Relaxed structures from a DFT study of the etch step (*Si)2(*SiH)Si(OH) + HF(g) → (*Si)(*SiH)SiF(OH) + *SiH (HF breaking the Si-Si back bond) on Si(100)-(2×1), with one OH and one H on each dimer, and every OH on the same side of the row

They can include metastable forms and reference structures, such as a clean host or a free molecule. Learned potentials proposed many of the starting structures, and made any amorphous part.

A slab (FH25O4Si56), relaxed in r2SCAN+rVV10 with the first 32 atoms held:
86
Lattice="10.8715 0 0 0 10.8715 0 0 0 25" pbc="T T F"
H 0.806 0.806 6.005
H 6.239 0.804 6
H 1.912 1.912 6.005
H 7.35 1.914 6
H 3.524 3.524 6.005
H 8.957 3.522 6
H 4.63 4.63 6.005
H 10.068 4.632 6
H 0.804 6.239 6
H 6.242 6.242 6.005
H 7.348 7.348 6.005
H 1.914 7.35 6
H 3.522 8.957 6
H 8.959 8.959 6.005
H 4.632 10.068 6
H 10.066 10.066 6.005
Si 0 0 6.928
Si 5.436 0 6.928
Si 2.718 2.718 6.928
Si 8.154 2.718 6.928
Si 0 5.436 6.928
Si 5.436 5.436 6.928
Si 2.718 8.154 6.928
Si 8.154 8.154 6.928
Si 4.077 1.359 8.287
Si 9.513 1.359 8.287
Si 1.359 4.077 8.287
Si 6.795 4.077 8.287
Si 4.077 6.795 8.287
Si 9.513 6.795 8.287
Si 1.359 9.513 8.287
Si 6.795 9.513 8.287
Si 8.132 0.024 9.644
Si 5.459 2.702 9.643
Si 10.848 2.739 9.645
Si 8.173 5.409 9.642
Si 2.696 5.46 9.644
Si 0.027 8.134 9.642
Si 5.412 8.176 9.643
Si 2.734 10.848 9.643
Si 1.351 1.352 10.926
Si 4.079 4.081 10.923
Si 6.787 6.785 10.918
Si 9.523 9.52 10.918
Si 6.799 1.368 11.078
Si 9.509 4.074 11.081
Si 1.362 6.798 11.081
Si 4.071 9.51 11.078
Si 2.735 2.697 12.226
Si 8.182 8.126 12.209
Si 5.433 5.435 12.26
Si -0.001 10.869 12.265
Si 5.433 0.007 12.458
Si 8.157 2.716 12.493
Si 0.006 5.429 12.468
Si 2.72 8.153 12.49
Si 6.883 9.436 13.648
Si 4.014 1.424 13.732
Si 1.442 3.992 13.687
Si 6.721 4.144 13.741
Si 9.456 6.857 13.724
Si 1.295 9.581 13.744
Si 9.577 1.288 13.765
Si 4.133 6.718 13.759
Si 7.66 5.94 14.94
Si 5.971 7.667 14.89
Si 10.373 8.648 14.946
Si 8.632 10.33 14.935
Si 2.22 0.506 14.951
Si 0.515 2.231 14.953
Si 4.926 3.219 14.954
Si 3.19 4.911 14.972
H 5.298 2.839 16.349
H 2.595 0.144 16.35
H 8.012 5.603 16.352
O 5.533 8.2 16.443
H 10.721 8.277 16.351
O 0.049 2.684 16.482
O 2.652 5.237 16.498
O 7.985 10.608 16.452
H 2.781 6.149 16.814
H 6.077 8.914 16.801
H 0.603 3.351 16.902
H 4.074 8.051 16.87
F 3.137 7.864 17.031
H 8.524 0.242 17.069

A slab (FH25O4Si56), relaxed in r2SCAN+rVV10 with the first 32 atoms held:
86
Lattice="10.8715 0 0 0 10.8715 0 0 0 25" pbc="T T F"
H 0.806 0.806 6.005
H 6.239 0.804 6
H 1.912 1.912 6.005
H 7.35 1.914 6
H 3.524 3.524 6.005
H 8.957 3.522 6
H 4.63 4.63 6.005
H 10.068 4.632 6
H 0.804 6.239 6
H 6.242 6.242 6.005
H 7.348 7.348 6.005
H 1.914 7.35 6
H 3.522 8.957 6
H 8.959 8.959 6.005
H 4.632 10.068 6
H 10.066 10.066 6.005
Si 0 0 6.928
Si 5.436 0 6.928
Si 2.718 2.718 6.928
Si 8.154 2.718 6.928
Si 0 5.436 6.928
Si 5.436 5.436 6.928
Si 2.718 8.154 6.928
Si 8.154 8.154 6.928
Si 4.077 1.359 8.287
Si 9.513 1.359 8.287
Si 1.359 4.077 8.287
Si 6.795 4.077 8.287
Si 4.077 6.795 8.287
Si 9.513 6.795 8.287
Si 1.359 9.513 8.287
Si 6.795 9.513 8.287
Si 8.131 0.024 9.643
Si 5.458 2.702 9.643
Si 10.848 2.741 9.644
Si 8.172 5.411 9.643
Si 2.695 5.459 9.644
Si 0.027 8.132 9.642
Si 5.413 8.175 9.644
Si 2.737 10.847 9.643
Si 1.354 1.355 10.921
Si 4.082 4.087 10.925
Si 6.788 6.787 10.923
Si 9.516 9.513 10.916
Si 6.796 1.366 11.075
Si 9.511 4.077 11.08
Si 1.361 6.796 11.083
Si 4.071 9.509 11.079
Si 2.734 2.704 12.226
Si 8.18 8.125 12.222
Si 10.869 10.867 12.25
Si 5.43 5.443 12.264
Si 8.151 2.724 12.483
Si 0.001 5.434 12.475
Si 2.726 8.143 12.49
Si 5.44 10.87 12.46
Si 9.562 1.281 13.743
Si 4.025 1.43 13.721
Si 1.449 4.006 13.695
Si 6.727 4.154 13.739
Si 9.446 6.85 13.741
Si 6.871 9.42 13.665
Si 1.284 9.569 13.727
Si 4.141 6.722 13.773
Si 2.233 0.487 14.921
Si 0.534 2.194 14.886
Si 10.365 8.649 14.947
Si 8.624 10.332 14.931
Si 4.942 3.217 14.952
Si 3.216 4.905 14.985
Si 7.645 5.949 14.958
Si 5.946 7.679 14.956
H 2.561 0.165 16.346
H 5.311 2.825 16.345
H 8.007 5.58 16.357
H 10.729 8.298 16.352
O 0.12 2.658 16.486
O 2.779 5.205 16.546
O 5.524 8.198 16.472
O 8.004 10.644 16.45
H 10.851 4.212 16.614
F 0.015 5.177 16.624
H 1.84 5.409 16.682
H 6.101 8.874 16.844
H 8.555 0.273 17.057
H 0.76 2.382 17.151

A slab (FH25O4Si56), relaxed in r2SCAN+rVV10 with the first 32 atoms held:
86
Lattice="10.8715 0 0 0 10.8715 0 0 0 25" pbc="T T F"
H 0.806 0.806 6.005
H 6.239 0.804 6
H 1.912 1.912 6.005
H 7.35 1.914 6
H 3.524 3.524 6.005
H 8.957 3.522 6
H 4.63 4.63 6.005
H 10.068 4.632 6
H 0.804 6.239 6
H 6.242 6.242 6.005
H 7.348 7.348 6.005
H 1.914 7.35 6
H 3.522 8.957 6
H 8.959 8.959 6.005
H 4.632 10.068 6
H 10.066 10.066 6.005
Si 0 0 6.928
Si 5.436 0 6.928
Si 2.718 2.718 6.928
Si 8.154 2.718 6.928
Si 0 5.436 6.928
Si 5.436 5.436 6.928
Si 2.718 8.154 6.928
Si 8.154 8.154 6.928
Si 4.077 1.359 8.287
Si 9.513 1.359 8.287
Si 1.359 4.077 8.287
Si 6.795 4.077 8.287
Si 4.077 6.795 8.287
Si 9.513 6.795 8.287
Si 1.359 9.513 8.287
Si 6.795 9.513 8.287
Si 8.132 0.021 9.643
Si 5.455 2.698 9.644
Si 10.85 2.74 9.644
Si 8.177 5.414 9.64
Si 2.695 5.459 9.645
Si 0.024 8.13 9.643
Si 5.41 8.177 9.643
Si 2.738 10.851 9.644
Si 1.356 1.357 10.925
Si 4.075 4.08 10.928
Si 6.795 6.795 10.915
Si 9.515 9.513 10.92
Si 6.792 1.358 11.075
Si 9.517 4.081 11.077
Si 1.365 6.798 11.082
Si 4.067 9.508 11.08
Si 2.723 2.71 12.248
Si 5.446 5.435 12.241
Si 8.164 8.142 12.233
Si 0.017 10.851 12.245
Si 8.161 2.714 12.464
Si 0.006 5.44 12.478
Si 2.717 8.151 12.495
Si 5.433 10.864 12.468
Si 9.581 1.278 13.704
Si 4.002 1.407 13.729
Si 1.42 3.998 13.734
Si 6.743 4.143 13.715
Si 4.161 6.729 13.734
Si 9.45 6.867 13.728
Si 6.859 9.429 13.703
Si 1.286 9.568 13.756
Si 0.486 2.194 14.946
Si 4.959 3.195 14.921
Si 3.255 4.895 14.905
Si 7.663 5.93 14.932
Si 8.631 10.37 14.925
Si 2.212 0.493 14.957
Si 5.957 7.645 14.961
Si 10.345 8.668 14.955
H 5.3 2.87 16.343
H 8.029 5.555 16.333
F 2.367 7.857 16.254
H 2.583 0.147 16.36
H 2.491 6.933 16.444
H 10.639 8.317 16.373
O 8.084 10.773 16.449
O 10.792 2.563 16.471
O 2.812 5.322 16.498
O 5.53 8.039 16.514
H 8.631 0.524 16.937
H 6.039 8.747 16.922
H 0.458 3.166 16.992
H 3.526 5.236 17.139

A slab (FH25O4Si56), relaxed in r2SCAN+rVV10 with the first 32 atoms held:
86
Lattice="10.8715 0 0 0 10.8715 0 0 0 25" pbc="T T F"
H 0.806 0.806 6.005
H 6.239 0.804 6
H 1.912 1.912 6.005
H 7.35 1.914 6
H 3.524 3.524 6.005
H 8.957 3.522 6
H 4.63 4.63 6.005
H 10.068 4.632 6
H 0.804 6.239 6
H 6.242 6.242 6.005
H 7.348 7.348 6.005
H 1.914 7.35 6
H 3.522 8.957 6
H 8.959 8.959 6.005
H 4.632 10.068 6
H 10.066 10.066 6.005
Si 0 0 6.928
Si 5.436 0 6.928
Si 2.718 2.718 6.928
Si 8.154 2.718 6.928
Si 0 5.436 6.928
Si 5.436 5.436 6.928
Si 2.718 8.154 6.928
Si 8.154 8.154 6.928
Si 4.077 1.359 8.287
Si 9.513 1.359 8.287
Si 1.359 4.077 8.287
Si 6.795 4.077 8.287
Si 4.077 6.795 8.287
Si 9.513 6.795 8.287
Si 1.359 9.513 8.287
Si 6.795 9.513 8.287
Si 8.132 0.024 9.643
Si 5.46 2.703 9.643
Si 10.848 2.739 9.644
Si 8.171 5.409 9.643
Si 2.696 5.46 9.644
Si 0.028 8.135 9.642
Si 5.412 8.175 9.643
Si 2.734 10.847 9.643
Si 1.35 1.352 10.924
Si 4.081 4.084 10.925
Si 6.784 6.784 10.921
Si 9.522 9.521 10.917
Si 6.8 1.368 11.077
Si 9.509 4.073 11.08
Si 1.364 6.8 11.08
Si 4.071 9.509 11.078
Si 2.738 2.694 12.222
Si 8.183 8.124 12.207
Si 10.866 0.002 12.266
Si 5.429 5.438 12.269
Si 5.433 0.006 12.456
Si 8.158 2.715 12.493
Si 0.007 5.431 12.464
Si 2.723 8.151 12.493
Si 6.884 9.435 13.644
Si 4.017 1.423 13.73
Si 1.441 3.988 13.675
Si 6.723 4.142 13.739
Si 9.458 6.855 13.722
Si 1.294 9.584 13.737
Si 9.576 1.291 13.774
Si 4.129 6.719 13.779
Si 2.22 0.508 14.945
Si 7.662 5.938 14.937
Si 5.978 7.67 14.894
Si 10.373 8.65 14.941
Si 8.628 10.328 14.935
Si 0.519 2.236 14.955
Si 4.932 3.217 14.951
Si 3.18 4.894 14.972
H 2.593 0.142 16.345
H 5.3 2.836 16.347
H 8.015 5.604 16.349
H 10.722 8.281 16.346
O 0.078 2.707 16.485
O 2.563 5.18 16.475
O 5.583 8.208 16.455
O 7.975 10.587 16.454
H 6.16 8.898 16.809
H 0.637 3.388 16.877
H 8.501 0.225 17.078
H 3.139 5.678 17.084
H 4.841 7.276 17.402
F 4.357 6.608 17.911

A slab (FH25O4Si56), relaxed in r2SCAN+rVV10 with the first 32 atoms held:
86
Lattice="10.8715 0 0 0 10.8715 0 0 0 25" pbc="T T F"
H 0.806 0.806 6.005
H 6.239 0.804 6
H 1.912 1.912 6.005
H 7.35 1.914 6
H 3.524 3.524 6.005
H 8.957 3.522 6
H 4.63 4.63 6.005
H 10.068 4.632 6
H 0.804 6.239 6
H 6.242 6.242 6.005
H 7.348 7.348 6.005
H 1.914 7.35 6
H 3.522 8.957 6
H 8.959 8.959 6.005
H 4.632 10.068 6
H 10.066 10.066 6.005
Si 0 0 6.928
Si 5.436 0 6.928
Si 2.718 2.718 6.928
Si 8.154 2.718 6.928
Si 0 5.436 6.928
Si 5.436 5.436 6.928
Si 2.718 8.154 6.928
Si 8.154 8.154 6.928
Si 4.077 1.359 8.287
Si 9.513 1.359 8.287
Si 1.359 4.077 8.287
Si 6.795 4.077 8.287
Si 4.077 6.795 8.287
Si 9.513 6.795 8.287
Si 1.359 9.513 8.287
Si 6.795 9.513 8.287
Si 2.73 0.011 9.632
Si 8.126 0.023 9.641
Si 5.443 2.696 9.645
Si 2.692 5.453 9.644
Si 0.019 8.116 9.642
Si 5.421 8.17 9.635
Si 10.853 2.743 9.655
Si 8.198 5.409 9.653
Si 4.052 4.064 10.934
Si 6.808 6.789 10.917
Si 9.501 9.496 10.905
Si 1.372 1.388 10.953
Si 4.086 9.551 11.019
Si 6.785 1.362 11.073
Si 9.544 4.083 11.118
Si 1.356 6.778 11.085
Si 5.442 5.415 12.21
Si 0.004 10.846 12.199
Si 2.729 2.73 12.331
Si 8.163 8.137 12.254
Si 2.716 8.218 12.375
Si 8.127 2.73 12.468
Si 5.44 10.85 12.466
Si 0.055 5.416 12.567
Si 9.53 1.232 13.64
Si 4.178 6.833 13.557
Si 4.013 1.364 13.748
Si 6.685 4.141 13.74
Si 9.434 6.84 13.749
Si 6.853 9.42 13.741
Si 1.278 9.557 13.688
Si 1.446 3.952 13.91
H 3.224 5.924 14.239
Si 2.185 0.443 14.932
Si 0.411 2.091 14.905
Si 7.618 5.932 14.95
Si 5.899 7.64 14.947
Si 10.366 8.642 14.928
Si 8.661 10.358 14.927
Si 5.057 3.028 15.039
Si 3.058 4.141 15.729
H 2.518 0.046 16.331
H 5.675 2.465 16.277
H 10.754 8.306 16.332
O 8.373 0.115 16.447
H 7.973 5.565 16.354
O 10.799 2.492 16.465
F 3.301 5.56 16.468
O 5.442 8.115 16.469
H 10.108 1.929 16.834
O 2.553 3.148 16.925
H 4.809 7.534 16.905
H 7.82 10.467 17.038
H 1.605 3.005 17.087

A slab (FH25O4Si56), relaxed in r2SCAN+rVV10 with the first 32 atoms held:
86
Lattice="10.8715 0 0 0 10.8715 0 0 0 25" pbc="T T F"
H 0.806 0.806 6.005
H 6.239 0.804 6
H 1.912 1.912 6.005
H 7.35 1.914 6
H 3.524 3.524 6.005
H 8.957 3.522 6
H 4.63 4.63 6.005
H 10.068 4.632 6
H 0.804 6.239 6
H 6.242 6.242 6.005
H 7.348 7.348 6.005
H 1.914 7.35 6
H 3.522 8.957 6
H 8.959 8.959 6.005
H 4.632 10.068 6
H 10.066 10.066 6.005
Si 0 0 6.928
Si 5.436 0 6.928
Si 2.718 2.718 6.928
Si 8.154 2.718 6.928
Si 0 5.436 6.928
Si 5.436 5.436 6.928
Si 2.718 8.154 6.928
Si 8.154 8.154 6.928
Si 4.077 1.359 8.287
Si 9.513 1.359 8.287
Si 1.359 4.077 8.287
Si 6.795 4.077 8.287
Si 4.077 6.795 8.287
Si 9.513 6.795 8.287
Si 1.359 9.513 8.287
Si 6.795 9.513 8.287
Si 2.734 0.009 9.633
Si 8.126 0.022 9.642
Si 5.443 2.693 9.645
Si 2.691 5.453 9.643
Si 0.015 8.117 9.642
Si 5.421 8.171 9.637
Si 10.853 2.744 9.654
Si 8.198 5.413 9.652
Si 1.372 1.385 10.947
Si 4.05 4.061 10.931
Si 6.813 6.796 10.919
Si 9.497 9.493 10.909
Si 4.089 9.55 11.028
Si 6.784 1.36 11.075
Si 9.542 4.086 11.114
Si 1.353 6.779 11.083
Si 5.451 5.407 12.197
Si 0.01 10.84 12.193
Si 2.719 2.731 12.327
Si 8.152 8.149 12.272
Si 2.714 8.211 12.378
Si 8.135 2.726 12.462
Si 5.446 10.849 12.479
Si 0.042 5.427 12.564
Si 4.19 6.823 13.54
Si 9.533 1.221 13.623
Si 4.007 1.369 13.744
Si 6.703 4.148 13.733
Si 1.277 9.552 13.691
Si 9.431 6.853 13.758
Si 6.849 9.427 13.78
Si 1.405 3.938 13.899
H 3.246 5.889 14.22
Si 2.183 0.447 14.927
Si 0.388 2.068 14.925
Si 10.363 8.654 14.941
Si 5.045 3.056 15.009
Si 7.618 5.938 14.958
Si 5.883 7.632 14.961
Si 8.658 10.377 14.957
Si 3.048 4.207 15.645
H 2.529 0.058 16.327
H 5.607 2.528 16.294
H 10.768 8.303 16.335
H 7.972 5.553 16.357
O 8.299 0.065 16.471
O 10.626 2.3 16.452
F 3.311 5.582 16.467
O 5.35 8.041 16.472
H 8.889 0.766 16.778
O 2.403 3.236 16.847
H 4.688 7.445 16.837
H 0.418 2.663 17.054
H 2.999 3.007 17.567

A slab (FH25O4Si56), relaxed in r2SCAN+rVV10 with the first 32 atoms held:
86
Lattice="10.8715 0 0 0 10.8715 0 0 0 25" pbc="T T F"
H 0.806 0.806 6.006
H 6.239 0.804 6
H 1.912 1.912 6.006
H 7.35 1.914 6
H 3.524 3.524 6.006
H 8.957 3.522 6
H 4.63 4.63 6.006
H 10.068 4.632 6
H 0.804 6.239 6
H 6.242 6.242 6.006
H 7.348 7.348 6.006
H 1.914 7.35 6
H 3.522 8.957 6
H 8.959 8.959 6.006
H 4.632 10.068 6
H 10.066 10.066 6.006
Si 0 0 6.928
Si 5.436 0 6.928
Si 2.718 2.718 6.928
Si 8.154 2.718 6.928
Si 0 5.436 6.928
Si 5.436 5.436 6.928
Si 2.718 8.154 6.928
Si 8.154 8.154 6.928
Si 4.077 1.359 8.287
Si 9.513 1.359 8.287
Si 1.359 4.077 8.287
Si 6.795 4.077 8.287
Si 4.077 6.795 8.287
Si 9.513 6.795 8.287
Si 1.359 9.513 8.287
Si 6.795 9.513 8.287
Si 8.13 0.028 9.641
Si 5.457 2.71 9.646
Si 10.856 2.733 9.635
Si 8.143 5.425 9.633
Si 2.701 5.462 9.644
Si 0.038 8.134 9.642
Si 5.411 8.172 9.656
Si 2.746 10.827 9.653
Si 1.366 1.346 10.916
Si 4.089 4.101 10.935
Si 9.529 9.523 10.904
Si 9.475 4.068 11.02
Si 6.766 6.782 10.954
Si 6.791 1.369 11.073
Si 1.376 6.798 11.086
Si 4.071 9.481 11.118
Si 2.738 2.712 12.211
Si 8.179 8.151 12.201
Si 5.424 5.425 12.33
Si 0.019 10.861 12.251
Si 10.809 5.438 12.376
Si 5.424 0.026 12.468
Si 8.175 2.714 12.465
Si 2.738 8.099 12.567
Si 1.32 3.975 13.56
Si 6.922 9.496 13.642
Si 9.606 1.3 13.734
Si 4.011 1.468 13.74
Si 6.79 4.141 13.749
Si 9.468 6.877 13.688
Si 1.313 9.591 13.748
Si 4.203 6.709 13.909
H 2.233 4.927 14.243
Si 2.221 0.535 14.949
Si 0.511 2.251 14.945
Si 7.711 5.969 14.933
Si 6.063 7.744 14.907
Si 10.383 8.66 14.928
Si 8.67 10.368 14.925
Si 5.124 3.096 15.038
Si 4.015 5.098 15.726
H 5.685 2.479 16.277
H 8.109 5.636 16.331
H 10.72 8.272 16.332
H 2.588 0.18 16.354
O 8.048 10.668 16.446
O 0.021 2.7 16.467
F 2.597 4.866 16.47
O 5.661 8.225 16.467
H 6.22 8.918 16.837
H 0.599 3.325 16.917
O 5.019 5.595 16.917
H 8.56 0.374 17.019
H 5.154 6.542 17.09
